Relaxed structures from a DFT study of one Xe atom in fluorosilicate glass (SiOF) with 7% F (modelled as Si36F8O68)

They can include metastable forms, forms that only their symmetry keeps from distorting, and reference structures, such as a clean host or a free molecule. Many lattices were held, and may come from another functional. Learned potentials proposed many of the starting structures, and made any amorphous part.

A cell of the film with one added Xe (8 F, 68 O, 36 Si and 1 Xe atoms), relaxed in r2SCAN+rVV10:
113
Lattice="11.5914 -0.0916 -0.1831 -0.0939 12.4355 0.1593 -0.1826 0.161 11.8605" pbc="T T T"
O 5.04 0.044 -0.04
O 2.044 8.595 0.219
O 10.714 0.784 0.307
F 5.968 7.207 0.251
Si 0.843 7.503 0.254
Si 8.904 4.271 0.392
O 1.464 6.031 0.483
O 8.921 11.173 0.56
Si 10.466 11.616 0.599
Si 2.878 5.325 0.749
Si 7.465 10.543 0.74
O 7.79 3.31 1.057
O 7.592 8.994 1.203
Si 6.23 3.026 1.285
O 2.624 3.827 1.29
O 11.445 7.786 1.286
Si 5.528 0.076 1.508
O 9.518 5.203 1.553
Si 6.619 7.762 1.58
O 6.586 11.38 1.828
O 6.107 1.538 1.86
F 3.643 6.167 1.853
O 11.101 11.221 2.021
O 7.411 6.561 2.305
F 5.666 4.044 2.358
F 0.868 2.336 2.485
O 5.453 8.265 2.573
Si 2.177 3.201 2.703
O 4.185 12.264 2.665
Si 8.816 5.955 2.809
Si 11.253 7.704 2.892
O 3.355 2.247 3.231
O 9.78 7.158 3.25
Si 10.737 10.668 3.486
O 11.294 9.159 3.563
Si 3.675 0.742 3.706
O 1.853 4.385 3.728
O 0.785 6.818 3.709
O 9.14 10.841 3.762
O 8.631 4.964 4.074
Si 5.237 7.931 4.133
O 2.311 0.085 4.216
F 5.199 6.367 4.348
Si 0.983 5.455 4.554
O 11.152 4.71 4.732
O 3.842 8.525 4.652
O 6.797 11.715 4.771
O 4.76 0.774 4.904
O -0.119 11.568 4.854
O 6.481 8.545 4.964
Si 8.345 11.348 5.088
Si 9.645 4.414 5.225
O 9.451 2.821 5.369
Si 1.378 11.647 5.429
O 9.198 0.192 5.536
O 1.999 10.164 5.541
Si 5.512 11.998 5.716
Si 3.446 9.537 5.847
O 1.79 5.789 5.909
O 4.561 10.705 5.881
Xe 6.046 3.831 5.997
O 8.303 10.105 6.136
Si 9.599 1.532 6.33
Si 7.412 8.766 6.257
O 8.364 7.494 6.42
O 9.399 5.133 6.657
O 11.12 1.487 6.88
O 1.405 12.32 6.89
O 3.386 8.747 7.245
O 6.03 12.406 7.187
O 2.885 3.766 7.266
Si 2.137 5.19 7.357
Si 8.941 6.44 7.49
F 6.487 8.911 7.537
O 8.585 1.66 7.564
Si 0.701 0.772 7.825
O 4.282 1.583 7.891
F 0.78 4.955 8.157
O 3.026 6.28 8.151
O 10.168 7.117 8.276
O 1.05 7.992 8.294
Si 5.447 0.576 8.357
Si 3.127 2.596 8.37
Si 2.665 7.85 8.367
O 1.76 1.763 8.524
O 7.779 6.108 8.562
Si 8.023 2.016 9.01
Si 11.277 8.027 8.976
O 10.861 9.6 9.032
O -0.06 12.245 9.096
O 6.582 1.327 9.228
O 7.888 3.6 9.169
O 4.734 11.838 9.445
O 3.595 3.302 9.743
Si 7.327 5.025 9.656
O 5.714 4.977 9.765
O 3.16 8.325 9.823
Si 0.069 10.897 9.962
O 9.04 1.489 10.147
O 1.635 10.479 10.091
F -0.062 2.386 10.361
Si 4.539 4.268 10.623
O -0.113 7.641 10.697
Si 2.647 9.461 10.855
Si 4.978 11.382 10.971
Si 10.24 2.065 11.059
O 8.025 5.334 11.096
O 6.48 10.801 11.186
O 3.603 5.405 11.289
O 11.065 11.039 11.258
O 3.92 10.25 11.41
O 9.903 3.507 11.677
O 5.227 3.368 11.78

A cell of the film with one added Xe (8 F, 68 O, 36 Si and 1 Xe atoms), relaxed in r2SCAN+rVV10:
113
Lattice="11.5914 -0.0916 -0.1831 -0.0939 12.4355 0.1593 -0.1826 0.161 11.8605" pbc="T T T"
O 5.262 0.054 -0.073
O 10.08 3.307 -0.084
Xe 2.227 0.831 -0.02
O 5.378 3.155 -0.034
O 10.557 0.712 0.307
F 5.847 7.117 0.328
Si 0.83 7.577 0.289
O 2.015 8.69 0.263
Si 8.924 4.303 0.43
O 1.471 6.108 0.465
O 8.944 10.959 0.529
Si 10.442 11.531 0.564
Si 7.461 10.412 0.733
Si 2.836 5.329 0.763
O 7.753 3.431 1.103
O 7.514 8.877 1.236
Si 6.227 3.019 1.324
O 11.437 7.809 1.34
O 2.482 3.879 1.363
Si 5.66 0.06 1.5
O 9.548 5.234 1.587
Si 6.536 7.663 1.642
O 6.657 11.311 1.83
O 6.252 1.513 1.871
F 3.644 6.149 1.854
O 11.117 11.156 1.976
O 7.359 6.464 2.327
F 5.586 3.967 2.414
O 4.282 12.288 2.62
F 0.793 2.384 2.662
O 5.405 8.157 2.679
Si 2.132 3.226 2.789
Si 8.794 5.945 2.842
Si 11.209 7.703 2.938
O 3.338 2.245 3.2
O 9.716 7.189 3.273
Si 10.751 10.674 3.472
Si 3.716 0.746 3.65
O 11.275 9.156 3.617
O 0.705 6.778 3.76
O 9.159 10.882 3.75
O 1.878 4.39 3.861
O 8.61 4.964 4.112
Si 5.23 7.877 4.256
O 2.28 12.455 4.284
Si 0.935 5.439 4.637
F 5.246 6.326 4.559
O 6.8 11.723 4.742
O 11.119 4.641 4.794
O 3.831 8.47 4.776
O -0.088 11.61 4.804
O 4.782 0.806 4.865
O 6.477 8.562 5.023
Si 8.35 11.374 5.073
Si 9.596 4.414 5.282
Si 1.409 11.678 5.385
O 9.175 0.219 5.545
O 9.304 2.844 5.478
O 1.991 10.185 5.577
Si 5.515 12.019 5.681
O 4.555 10.733 5.846
Si 3.44 9.565 5.901
O 1.698 5.836 6
O 8.317 10.142 6.129
Si 7.428 8.812 6.296
Si 9.559 1.534 6.383
O 8.395 7.555 6.469
O 9.361 5.17 6.695
O 11.108 1.526 6.834
O 1.445 12.438 6.805
O 2.972 3.837 7.243
O 6.029 12.423 7.156
O 3.386 8.867 7.349
Si 2.191 5.24 7.405
Si 8.935 6.48 7.533
F 6.519 8.983 7.583
O 8.632 1.563 7.695
Si 0.71 0.833 7.764
O 4.184 1.521 7.792
O 3.109 6.348 8.139
Si 5.39 0.586 8.301
Si 3.133 2.623 8.314
F 0.914 4.955 8.315
O 10.186 7.099 8.325
Si 2.696 7.893 8.428
O 1.077 7.968 8.357
O 1.714 1.875 8.478
O 7.748 6.179 8.592
Si 7.92 2.06 9.031
Si 11.283 8.044 8.997
O 10.867 9.619 8.958
O -0.014 12.251 9.009
O 6.43 1.476 9.143
O 7.88 3.661 9.063
O 4.777 11.83 9.428
O 3.676 3.264 9.694
Si 7.343 5.056 9.667
O 5.74 4.983 9.862
O 3.173 8.331 9.905
Si 0.079 10.912 9.891
F 11.183 2.19 10.017
O 1.635 10.469 10.042
O 8.706 1.542 10.342
Si 4.546 4.226 10.653
O -0.145 7.74 10.745
Si 2.637 9.508 10.884
Si 5.036 11.369 10.952
Si 10.043 2.019 11.103
O 8.11 5.333 11.076
O 6.482 10.665 11.173
O 11.054 11.05 11.18
O 3.549 5.318 11.303
O 3.889 10.341 11.429

A cell of the film with one added Xe (8 F, 68 O, 36 Si and 1 Xe atoms), relaxed in r2SCAN+rVV10:
113
Lattice="11.5914 -0.0916 -0.1831 -0.0939 12.4355 0.1593 -0.1826 0.161 11.8605" pbc="T T T"
O 10.174 3.277 -0.091
O 4.999 -0.009 -0.008
O 10.945 0.668 0.093
F 5.997 7.222 0.25
Si 0.841 7.519 0.236
O 2.074 8.576 0.22
Si 8.956 4.25 0.33
O 1.429 6.03 0.46
O 8.964 11.188 0.505
Si 10.538 11.536 0.529
O 7.678 3.341 0.699
Si 2.859 5.35 0.716
Si 7.503 10.567 0.717
Si 6.186 3.035 1.182
O 7.602 9.02 1.2
O 2.641 3.856 1.275
O 11.43 7.785 1.265
Si 5.556 0.078 1.513
O 9.449 5.088 1.611
Si 6.638 7.779 1.584
O 6.124 1.56 1.797
F 3.628 6.2 1.813
O 6.649 11.418 1.816
O 11.107 11.156 1.984
F 5.787 4.074 2.305
O 7.417 6.572 2.31
F 1.027 2.193 2.399
O 5.465 8.253 2.586
Xe 9.37 1.58 2.739
Si 2.246 3.167 2.671
O 4.262 12.274 2.732
Si 8.782 5.907 2.843
Si 11.245 7.659 2.871
O 3.485 2.294 3.208
O 9.78 7.102 3.24
Si 10.793 10.628 3.474
O 0.756 6.726 3.65
O 11.324 9.107 3.563
O 1.808 4.291 3.72
Si 3.782 0.805 3.752
O 9.214 10.788 3.846
O 8.574 4.946 4.136
Si 5.294 7.929 4.156
O 2.405 0.215 4.315
F 5.311 6.37 4.422
Si 0.93 5.373 4.517
O 11.1 4.609 4.686
O 3.9 8.506 4.701
O -0.02 11.584 4.769
O 6.902 11.752 4.815
O 4.888 0.837 4.932
O 6.539 8.601 4.939
Si 8.432 11.336 5.164
Si 9.61 4.393 5.272
Si 1.439 11.695 5.425
O 2.083 10.221 5.489
O 9.352 2.831 5.573
O 9.304 0.146 5.662
Si 5.6 12.027 5.736
Si 3.51 9.576 5.846
O 4.635 10.737 5.85
O 1.715 5.755 5.869
O 8.328 10.109 6.221
Si 7.432 8.774 6.265
O 8.385 7.501 6.395
Si 9.611 1.51 6.464
O 9.453 5.172 6.677
O 1.37 12.299 6.916
O 11.146 1.529 6.965
O 2.954 3.77 7.136
O 6.081 12.386 7.235
Si 2.189 5.185 7.289
O 3.4 8.839 7.272
Si 8.952 6.468 7.486
F 6.473 8.868 7.525
O 8.607 1.531 7.71
O 4.335 1.601 7.824
Si 0.74 0.793 7.867
O 3.108 6.302 8.012
F 0.905 4.923 8.195
Si 3.186 2.633 8.276
O 10.161 7.145 8.29
Si 2.7 7.845 8.325
O 1.079 7.927 8.251
Si 5.448 0.576 8.37
O 1.831 1.795 8.495
O 7.757 6.118 8.514
Si 11.314 8.037 8.931
O 10.947 9.623 8.91
Si 7.981 2.005 9.095
O 7.87 3.602 9.118
O 0.022 12.282 9.183
O 6.525 1.349 9.29
O 4.704 11.853 9.457
O 3.652 3.406 9.608
Si 7.4 5.048 9.655
O 3.165 8.251 9.812
F 11.374 2.373 9.949
O 5.806 5.019 9.92
Si 0.139 10.865 9.936
O 1.702 10.441 10.064
O 8.92 1.511 10.306
Si 4.524 4.313 10.607
O -0.091 7.704 10.669
Si 2.688 9.406 10.841
Si 10.264 2.036 11.024
O 8.283 5.384 10.986
Si 4.981 11.366 10.971
O 3.559 5.449 11.236
O 6.504 10.835 11.171
O 11.1 10.85 11.237
O 3.978 10.176 11.382
O 5.014 3.332 11.794

A cell of the film with one added Xe (8 F, 68 O, 36 Si and 1 Xe atoms), relaxed in r2SCAN+rVV10:
113
Lattice="11.8931 -0.1358 -0.2051 -0.1372 11.8298 0.1637 -0.206 0.1629 12.0272" pbc="T T T"
F 10.104 0.519 -0.051
O 5.878 3.316 -0.008
O 11.076 3.776 0.201
Si 0.638 3.259 0.671
O 7.183 7.897 0.736
O 0.494 1.657 0.847
F 3.22 11.778 0.806
O 6.083 5.579 1.341
O 2.327 7.121 1.315
Si 5.573 4.044 1.402
O 3.986 3.99 1.751
O 1.292 3.961 1.95
Si 6.604 6.987 1.933
Xe 8.445 10.559 2.265
Si 3.365 11.482 2.346
O 6.413 3.255 2.532
O 4.288 10.172 2.525
O 5.347 7.754 2.588
Si 2.692 4.11 2.734
O 4.191 0.939 2.879
F 9.804 2.139 2.937
Si 2.123 7.007 2.911
O 1.903 11.237 2.956
O 11.559 0.297 3.09
O 7.752 6.743 3.053
O 0.554 7.171 3.252
O 2.682 5.573 3.42
Si 4.447 8.813 3.39
O 2.982 8.173 3.646
O -0.131 9.699 3.562
O 2.695 2.92 3.833
Si 11.6 8.074 3.95
Si 0.581 11.108 3.858
Si 10.564 1.206 3.963
O 10.047 7.661 3.968
Si 6.533 2.917 4.094
Si 3.812 1.808 4.202
O 7.44 1.619 4.309
Si 8.539 7.273 4.369
O 5.089 2.617 4.734
O 9.547 0.268 4.815
O 5.146 9.142 4.809
O 7.126 4.187 4.87
O 11.384 2.131 4.969
O 7.747 8.535 4.974
Si 8.003 0.467 5.265
O 3.326 0.794 5.336
O 6.96 10.981 5.278
O 0.944 11.292 5.433
Si 6.556 9.452 5.52
O 8.594 6.178 5.56
O 0.378 8.221 5.615
F 9.505 3.781 5.801
Si 8.206 4.672 5.944
Si 2.062 0.339 6.227
O 0.568 4.175 6.531
Si 0.108 2.628 6.606
O 7.942 0.895 6.821
O 1.378 1.66 6.836
F 6.36 9.183 7.066
Si 0.209 8.138 7.202
O 7.68 4.439 7.438
O 10.706 8.742 7.392
O 2.672 5.464 7.485
O 10.99 2.276 7.637
Si 1.067 5.214 7.644
O 0.221 6.58 7.597
O 2.474 11.275 7.591
F 11.321 11.226 7.74
O 1.43 8.863 7.968
O 5.165 4.703 8.147
O 8.874 10.556 8.127
Si 8.242 0.151 8.218
Si 10.39 10.04 8.287
Si 3.851 5.516 8.601
F 9.384 6.695 8.643
Si 2.278 10.081 8.629
Si 6.675 4.527 8.694
O 4.268 7.041 8.848
O 3.744 9.562 9.028
O 9.171 1.101 9.118
Si 10.459 2.077 9.13
O 0.826 4.551 9.108
O 6.728 11.722 9.175
O 6.764 3.204 9.621
O 7.126 5.815 9.583
O 10.005 3.493 9.769
O 10.82 9.79 9.823
Si 4.198 8.274 9.876
O 3.265 4.897 9.994
Si 8.51 6.574 9.955
O 1.49 10.563 9.957
O 11.54 1.355 10.113
Si 1.707 4.818 10.438
O 8.218 8.061 10.489
O 5.631 8.476 10.532
Si 6.388 11.632 10.751
Si 0.284 10.085 10.917
F 4.838 11.371 10.905
O 9.335 5.702 11.033
O 1.225 6.208 11.111
O 3.135 8.006 11.061
Si 6.897 2.804 11.197
Si 9.629 4.118 11.219
O 6.859 1.191 11.333
Si 6.999 8.75 11.308
O 7.183 10.361 11.373
O 1.454 3.622 11.462
Si 11.442 0.725 11.607
O 0.645 8.7 11.655
O 8.299 3.382 11.779
Si 1.779 7.558 11.798
O 0.015 11.207 12.047

A cell of the film with one added Xe (8 F, 68 O, 36 Si and 1 Xe atoms), relaxed in r2SCAN+rVV10:
113
Lattice="11.8931 -0.1358 -0.2051 -0.1372 11.8298 0.1637 -0.206 0.1629 12.0272" pbc="T T T"
F 10.125 0.471 0.003
O 5.873 3.325 -0.016
O 11.056 3.779 0.233
F 3.379 0.018 0.636
Si 0.627 3.275 0.681
O 7.207 7.904 0.712
O 0.496 1.673 0.876
O 6.089 5.586 1.341
O 2.302 7.132 1.318
Si 5.582 4.048 1.4
O 3.996 3.994 1.759
O 1.298 3.996 1.94
Si 6.604 7.007 1.911
Xe 8.01 10.822 2.26
Si 3.356 11.521 2.336
O 6.428 3.246 2.52
O 5.34 7.788 2.537
O 4.257 10.196 2.506
Si 2.696 4.126 2.732
O 4.194 0.954 2.9
Si 2.124 7.018 2.917
O 1.878 11.289 2.914
F 9.759 2.144 2.978
O 7.737 6.774 3.047
O 11.508 0.291 3.08
O 0.561 7.172 3.288
O 2.698 5.588 3.42
Si 4.445 8.836 3.362
O -0.128 9.706 3.523
O 2.986 8.188 3.638
O 2.674 2.931 3.826
Si 0.565 11.125 3.825
Si 11.593 8.096 3.947
Si 10.521 1.183 3.977
O 10.044 7.666 3.954
Si 6.535 2.924 4.089
Si 3.807 1.84 4.211
O 7.389 1.596 4.342
Si 8.528 7.312 4.355
O 5.074 2.681 4.72
O 9.501 0.228 4.806
O 7.18 4.183 4.838
O 5.156 9.159 4.774
O 7.772 8.613 4.924
O 11.338 2.087 5.005
Si 7.979 0.47 5.31
O 3.329 0.835 5.357
O 6.909 10.995 5.441
O 0.95 11.31 5.393
Si 6.545 9.442 5.534
O 8.534 6.237 5.567
O 0.341 8.295 5.625
F 9.559 3.889 5.823
Si 8.212 4.711 5.939
Si 2.059 0.335 6.215
O 0.565 4.139 6.531
Si 0.086 2.599 6.628
O 7.998 0.96 6.849
O 1.353 1.628 6.858
F 6.337 9.031 7.047
Si 0.186 8.139 7.208
O 7.658 4.442 7.418
O 10.683 8.721 7.442
O 2.66 5.452 7.476
O 0.206 6.566 7.533
Si 1.054 5.203 7.625
O 2.473 11.235 7.551
O 10.976 2.267 7.669
F 11.315 11.209 7.709
O 1.411 8.839 7.991
O 5.15 4.687 8.149
O 8.866 10.574 8.138
Si 8.248 0.175 8.235
Si 10.38 10.047 8.301
Si 3.835 5.502 8.597
Si 2.274 10.067 8.616
Si 6.665 4.522 8.683
F 9.408 6.627 8.654
O 4.254 7.026 8.849
O 3.738 9.545 9.02
O 0.8 4.573 9.101
O 6.711 11.744 9.149
O 9.167 1.099 9.174
Si 10.453 2.079 9.166
O 6.768 3.202 9.615
O 7.117 5.81 9.57
O 10.003 3.501 9.793
O 10.82 9.842 9.84
Si 4.198 8.262 9.873
O 1.496 10.582 9.939
O 3.244 4.883 9.987
Si 8.507 6.552 9.951
O 11.534 1.363 10.15
Si 1.684 4.825 10.43
O 8.227 8.053 10.452
O 5.638 8.465 10.515
Si 6.378 11.625 10.727
Si 0.3 10.11 10.914
F 4.836 11.332 10.894
O 9.298 5.693 11.066
O 1.22 6.22 11.106
O 3.147 8.002 11.072
Si 6.885 2.797 11.191
Si 9.611 4.112 11.245
O 6.828 1.184 11.319
Si 7.013 8.746 11.276
O 7.205 10.357 11.318
O 1.418 3.631 11.452
Si 11.456 0.724 11.643
O 0.654 8.713 11.634
O 8.289 3.352 11.789
Si 1.779 7.567 11.795
O 0.066 11.222 12.061

A cell of the film with one added Xe (8 F, 68 O, 36 Si and 1 Xe atoms), relaxed in r2SCAN+rVV10:
113
Lattice="11.8931 -0.1358 -0.2051 -0.1372 11.8298 0.1637 -0.206 0.1629 12.0272" pbc="T T T"
F 10.135 0.459 -0.019
O 5.904 3.252 0.043
O 11.112 3.733 0.178
Si 0.679 3.233 0.644
F 3.179 11.794 0.727
O 0.553 1.627 0.767
O 7.203 7.943 0.818
O 6.128 5.562 1.285
O 2.327 6.981 1.298
Si 5.595 4.038 1.419
O 4.005 4.007 1.755
Si 6.591 6.962 1.937
O 1.317 3.882 1.959
Si 3.332 11.427 2.251
O 4.24 10.097 2.369
O 6.409 3.304 2.607
O 5.283 7.669 2.56
Si 2.712 4.072 2.743
O 4.169 0.855 2.829
F 9.848 2.112 2.787
Si 2.084 6.941 2.894
O 1.877 11.141 2.858
O 11.593 0.285 3.002
O 7.709 6.713 3.083
O 0.512 7.119 3.221
Si 4.383 8.775 3.295
O 11.682 9.509 3.259
O 2.646 5.526 3.451
O 2.923 8.146 3.59
Si 10.545 1.166 3.842
O 2.772 2.881 3.834
Si 0.547 11.034 3.751
Si 11.568 8.038 3.916
O 10.022 7.6 4.003
Si 3.835 1.709 4.174
Si 6.536 2.987 4.174
O 7.642 1.866 4.45
Si 8.475 7.348 4.364
O 9.499 0.158 4.573
O 5.088 9.171 4.696
O 5.146 2.427 4.754
O 7.741 8.73 4.76
O 6.819 11.15 4.836
O 11.256 2.088 4.941
O 6.948 4.322 4.971
Si 8.005 0.462 5.123
O 3.285 0.695 5.277
Si 6.515 9.63 5.273
O 0.907 11.169 5.327
O 0.391 8.238 5.563
F 9.457 4.031 5.67
O 8.374 6.367 5.652
Si 8.112 4.813 5.967
Si 2.015 0.199 6.134
Si 0.081 2.542 6.549
O 0.684 4.042 6.485
O 7.944 0.561 6.731
O 1.279 1.484 6.751
F 6.422 9.533 6.851
Si 0.248 8.047 7.147
O 0.236 6.466 7.434
O 10.758 8.64 7.392
O 7.722 4.46 7.483
O 2.727 5.464 7.469
O 2.436 11.097 7.464
O 10.97 2.28 7.598
Si 1.128 5.134 7.576
F 11.278 11.132 7.758
O 1.486 8.695 7.966
O 5.203 4.714 8.173
O 8.876 10.368 8.223
Si 10.41 9.904 8.319
Si 8.104 11.8 8.359
Si 3.894 5.553 8.6
Si 2.29 9.971 8.581
Si 6.707 4.54 8.734
F 9.383 6.716 8.661
O 4.357 7.068 8.847
O 9.156 1.023 9.001
Si 10.423 2.018 9.078
O 0.869 4.526 9.062
O 3.766 9.55 9.056
O 6.754 11.609 9.224
Xe 3.547 1.723 9.367
O 7.146 5.824 9.633
O 6.799 3.215 9.656
O 9.966 3.413 9.762
O 10.863 9.646 9.844
Si 4.275 8.28 9.908
O 1.483 10.502 9.879
O 3.283 4.988 10.001
Si 8.545 6.561 9.992
O 11.502 1.298 10.063
Si 1.718 4.852 10.399
O 8.277 8.029 10.582
O 5.712 8.534 10.555
Si 6.492 11.577 10.823
Si 0.329 10.038 10.906
O 9.396 5.659 11.019
O 1.205 6.254 11.023
O 3.227 7.955 11.1
F 4.972 11.229 11.086
Si 6.931 2.787 11.223
Si 9.652 4.072 11.213
O 6.927 1.175 11.332
O 1.489 3.674 11.449
Si 7.074 8.763 11.378
O 7.347 10.361 11.482
Si 11.453 0.691 11.57
O 0.757 8.718 11.714
O 8.321 3.377 11.818
Si 1.837 7.526 11.792
O 0.051 11.187 11.999

A cell of the film with one added Xe (8 F, 68 O, 36 Si and 1 Xe atoms), relaxed in r2SCAN+rVV10:
113
Lattice="11.8931 -0.1358 -0.2051 -0.1372 11.8298 0.1637 -0.206 0.1629 12.0272" pbc="T T T"
O 5.891 3.334 0.033
F 10.026 0.319 0.065
O 11.049 3.871 0.311
F 3.421 0.229 0.673
Si 0.57 3.251 0.747
O 7.273 8.004 0.766
O 0.334 1.663 0.913
O 6.042 5.68 1.236
O 2.27 7.168 1.257
Si 5.594 4.131 1.41
O 4.013 4.054 1.791
Si 6.601 7.052 1.881
O 1.318 3.845 2.028
Si 3.399 11.617 2.344
O 4.29 10.273 2.414
O 5.354 7.861 2.509
O 6.494 3.452 2.57
Si 2.714 4.151 2.771
Si 2.063 7.087 2.846
F 9.826 2.108 2.885
O 1.927 11.295 2.895
O 4.229 1.01 2.985
O 7.723 6.689 2.995
O 11.707 0.423 3.241
O 0.501 7.282 3.196
Si 4.416 8.911 3.282
O 2.581 5.647 3.363
O 2.952 8.261 3.532
O -0.15 9.798 3.608
O 9.992 7.72 3.911
Si 11.544 8.148 3.931
Si 0.67 11.154 3.887
Si 10.542 1.224 3.984
O 2.845 3.058 3.959
O 7.39 1.43 4.072
Si 6.719 2.887 4.055
Si 3.949 1.923 4.307
Si 8.488 7.288 4.293
O 9.518 0.167 4.677
O 5.059 9.264 4.721
O 5.281 2.703 4.774
O 7.657 8.573 4.779
O 7.689 3.864 4.873
O 11.109 2.229 5.092
Si 7.988 0.416 5.163
O 6.931 10.948 5.329
Xe 5.019 6.015 5.398
Si 6.485 9.428 5.446
O 1.179 11.239 5.424
O 3.466 0.941 5.474
O 8.495 6.244 5.525
O 0.295 8.209 5.606
Si 8.326 4.737 6.049
Si 2.156 0.394 6.244
F 9.791 4.241 6.366
O 0.602 4.203 6.548
Si 0.061 2.678 6.628
O 7.964 0.957 6.698
O 1.317 1.678 6.699
F 6.306 9.02 6.964
Si 0.189 8.177 7.2
O 7.5 4.513 7.401
O 10.69 8.775 7.426
O 2.647 5.498 7.607
O 0.228 6.629 7.64
Si 1.04 5.24 7.692
F 11.341 11.26 7.657
O 2.51 11.387 7.677
O 11.082 2.317 7.752
O 1.427 8.952 7.889
Si 8.226 0.249 8.134
O 8.881 10.661 8.066
O 5.065 4.602 8.347
Si 10.384 10.121 8.255
Si 2.287 10.121 8.624
Si 6.624 4.539 8.747
Si 3.806 5.516 8.743
F 9.351 6.67 8.667
O 4.335 7.018 8.933
O 9.1 1.237 9.047
O 3.743 9.549 9.002
O 0.765 4.553 9.137
O 6.734 11.788 9.124
Si 10.43 2.138 9.189
O 7.078 5.841 9.608
O 6.838 3.227 9.664
O 10.788 9.934 9.806
O 10.019 3.554 9.858
Si 4.173 8.289 9.905
Si 8.46 6.6 9.974
O 1.493 10.557 9.965
O 3.167 4.955 10.131
O 11.403 1.325 10.203
O 8.151 8.106 10.442
Si 1.594 4.823 10.496
O 5.55 8.537 10.671
Si 6.402 11.686 10.71
F 4.849 11.426 10.841
Si 0.255 10.131 10.906
O 3.007 8.007 10.982
O 9.269 5.754 11.09
O 1.068 6.208 11.143
Si 6.919 2.829 11.241
O 6.87 1.219 11.336
Si 9.615 4.182 11.302
Si 6.988 8.822 11.322
O 7.196 10.428 11.361
O 1.345 3.611 11.504
O 0.533 8.709 11.605
Si 11.34 0.681 11.686
Si 1.669 7.574 11.752
O 8.309 3.399 11.858
O 0.044 11.221 12.078

A cell of the film with one added Xe (8 F, 68 O, 36 Si and 1 Xe atoms), relaxed in r2SCAN+rVV10:
113
Lattice="12.0532 0.0236 -0.2607 0.0233 12.0602 -0.1696 -0.2632 -0.1715 11.6149" pbc="T T T"
Si 4.125 11.313 -0.097
O 10.883 2.621 0.134
O 3.074 7.402 0.079
O 8.967 0.85 0.46
O 11.099 8.458 0.481
O 5.598 11.032 0.535
O 7.134 7.081 0.601
O 3.476 2.614 0.899
O 3.163 0.042 1.125
Si 4.648 3.736 1.056
Si 9.878 1.945 1.224
O 3.984 5.18 1.164
Si 3.289 6.596 1.454
Si 2.919 1.443 1.877
O 8.857 3.009 1.878
Si 10.658 8.399 2.031
Si 6.077 11.29 2.048
O 1.811 6.446 2.064
Si 7.852 7.02 2.051
O 9.09 8.048 2.143
O 1.361 1.61 2.215
O 8.402 5.527 2.289
F 7.459 10.567 2.273
O 10.797 1.283 2.358
O 5.473 3.352 2.413
O 6.23 0.806 2.519
O 4.239 7.35 2.534
O 10.962 9.856 2.667
O 11.523 7.24 2.763
Si 8.885 4.179 2.991
O 4.93 10.666 2.98
O 6.777 7.353 3.205
Si 0.207 1.315 3.303
O 3.796 1.515 3.26
Si 5.359 1.967 3.259
Si 0.905 6.565 3.383
O 10.389 4.304 3.54
Si 5.276 7.338 3.781
O 0.439 11.91 3.777
Si 11.5 10.713 3.926
O 0.783 5.067 3.965
O 2.703 9.821 4.196
O 7.938 3.811 4.252
Si 11.767 4.056 4.321
Si 4.293 10.082 4.324
O 0.215 2.508 4.402
O 1.63 7.465 4.51
O 5.963 2.165 4.744
O 5.014 8.673 4.659
O 10.239 11.357 4.7
O 5.055 6.091 4.803
O 8.491 1.307 4.928
Si 7.482 2.555 5.14
Si 1.7 8.949 5.138
O 0.267 9.683 5.145
O 4.528 11.138 5.511
F 7.403 10.022 5.56
Si 9.54 0.42 5.785
O 11.597 4.413 5.893
F 11.377 7.006 6.054
F 10.63 1.408 6.367
Si 4.82 5.89 6.393
O 3.708 4.713 6.64
F 7.508 2.93 6.674
O 2.228 8.842 6.656
O 8.818 11.772 6.853
Si 7.627 10.698 6.979
O 6.195 5.497 7.13
Si -0.137 5.689 7.056
O 4.257 7.227 7.09
Si 4.721 11.188 7.104
O 1.447 5.903 7.297
O 6.286 11.493 7.402
Si 3.423 8.469 7.675
O 3.749 0.298 7.843
Si 2.566 4.837 7.774
O 4.392 9.763 7.794
O 8.015 9.525 8.017
O 1.775 3.475 8.126
O 8.562 5.544 8.197
O 11.199 5.561 8.213
Xe 0.216 11.034 8.396
Si 6.989 5.34 8.524
F 3.297 5.32 9.103
Si 9.878 5.504 9.125
O 6.723 3.896 9.187
O 2.893 8.111 9.156
Si 3.662 1.017 9.285
O 4.606 2.326 9.255
O 11.777 2.457 9.302
Si 1.286 2.784 9.509
O 6.577 6.459 9.606
Si 8.385 9.742 9.587
O 2.156 1.45 9.68
O 9.342 1.532 9.662
O 9.937 9.384 9.861
O 8.065 11.291 9.869
O 9.86 4.139 9.965
Si 10.417 2.643 10.148
Si 5.91 2.836 10.069
O 9.91 6.751 10.155
F 0.094 8.033 10.157
O 4.154 -0.041 10.382
O 6.826 1.552 10.411
Si 8.21 0.742 10.528
Si 10.695 8.118 10.517
O 7.522 8.775 10.523
F 1.556 3.816 10.686
Si 3.435 8.296 10.669
Si 6.509 7.552 10.779
O 5.031 8.153 10.751
O 3.074 9.794 11.155
O 5.406 3.537 11.432
